Relaxed structures from a DFT study of a free-standing 1.06 nm thick (110) film of IrAl (Pm-3m); 5 atomic layers, with 7.9 H atoms/nm² adsorbed in an ordered layer on the top face

They can include metastable forms, forms that only their symmetry keeps from distorting, and reference structures, such as a clean host or a free molecule. Many lattices were held, and may come from another functional.

A film (5 Al, 1 H and 5 Ir atoms), relaxed in PBEsol:
11
Lattice="2.994 0 0 0 4.2341 0 0 0 23.5" pbc="T T F"
Al 1.501 2.155 7.326
Ir 0.004 0.041 7.563
Al 1.502 0.03 9.559
Ir 0.005 2.146 9.614
Ir 0.005 0.022 11.701
Al 1.502 2.137 11.667
Ir 0.006 2.177 13.722
Al 1.503 0.03 13.882
H 0.004 1.555 15.319
Ir 0.005 4.181 15.952
Al 1.502 2.138 16.535

A film (5 Al, 1 H and 5 Ir atoms), relaxed in PBEsol:
11
Lattice="2.994 0 0 0 4.2341 0 0 0 23.5" pbc="T T F"
Al 1.51 2.125 7.368
Ir 0.011 0.008 7.593
Al 1.508 0.007 9.585
Ir 0.011 2.123 9.656
Ir 0.009 0.004 11.724
Al 1.506 2.121 11.726
Ir 0.007 2.117 13.807
Al 1.502 0.001 13.86
Ir 2.992 0.001 15.91
Al 1.497 2.117 16.083
H 2.974 4.223 17.524

A film (5 Al, 1 H and 5 Ir atoms), relaxed in PBEsol:
11
Lattice="2.994 0 0 0 4.2341 0 0 0 23.5" pbc="T T F"
Al 1.507 2.124 7.325
Ir 0.009 0.008 7.561
Al 1.505 0.006 9.548
Ir 0.007 2.123 9.626
Ir 0.006 0.004 11.699
Al 1.502 2.121 11.687
Al 1.5 0.003 13.812
Ir 0.003 2.12 13.79
Ir 0.001 0.005 15.913
Al 1.498 2.12 15.976
H 1.498 4.212 17.016

A film (5 Al, 1 H and 5 Ir atoms), relaxed in PBEsol:
11
Lattice="2.994 0 0 0 4.2341 0 0 0 23.5" pbc="T T F"
Al 1.526 2.294 7.311
Ir 0.028 0.173 7.538
Al 1.525 0.184 9.531
Ir 0.028 2.299 9.601
Ir 0.028 0.185 11.667
Al 1.525 2.301 11.671
Al 1.525 0.19 13.804
Ir 0.028 2.311 13.751
Ir 0.027 0.151 15.853
Al 1.524 2.271 16.027
H 0.025 0.369 17.454

A film (5 Al, 1 H and 5 Ir atoms), relaxed in PBEsol:
11
Lattice="2.994 0 0 0 4.2341 0 0 0 23.5" pbc="T T F"
Al 1.574 2.122 7.348
Ir 0.077 0.001 7.571
Al 1.574 0.025 9.563
Ir 0.077 2.141 9.634
Ir 0.077 0.039 11.7
Al 1.574 2.153 11.702
Al 1.574 0.059 13.838
Ir 0.077 2.182 13.78
Ir 0.077 0.004 15.878
Al 1.574 2.13 16.046
H 0.077 0.463 17.432

A film (5 Al, 1 H and 5 Ir atoms), relaxed in r2SCAN:
11
Lattice="2.994 0 0 0 4.2341 0 0 0 23.5" pbc="T T F"
Al 1.574 2.123 7.355
Ir 0.077 0.001 7.559
Al 1.574 0.025 9.555
Ir 0.077 2.141 9.629
Ir 0.077 0.04 11.698
Al 1.574 2.153 11.7
Al 1.574 0.057 13.845
Ir 0.077 2.183 13.78
Ir 0.077 0.001 15.893
Al 1.574 2.128 16.04
H 0.077 0.465 17.439
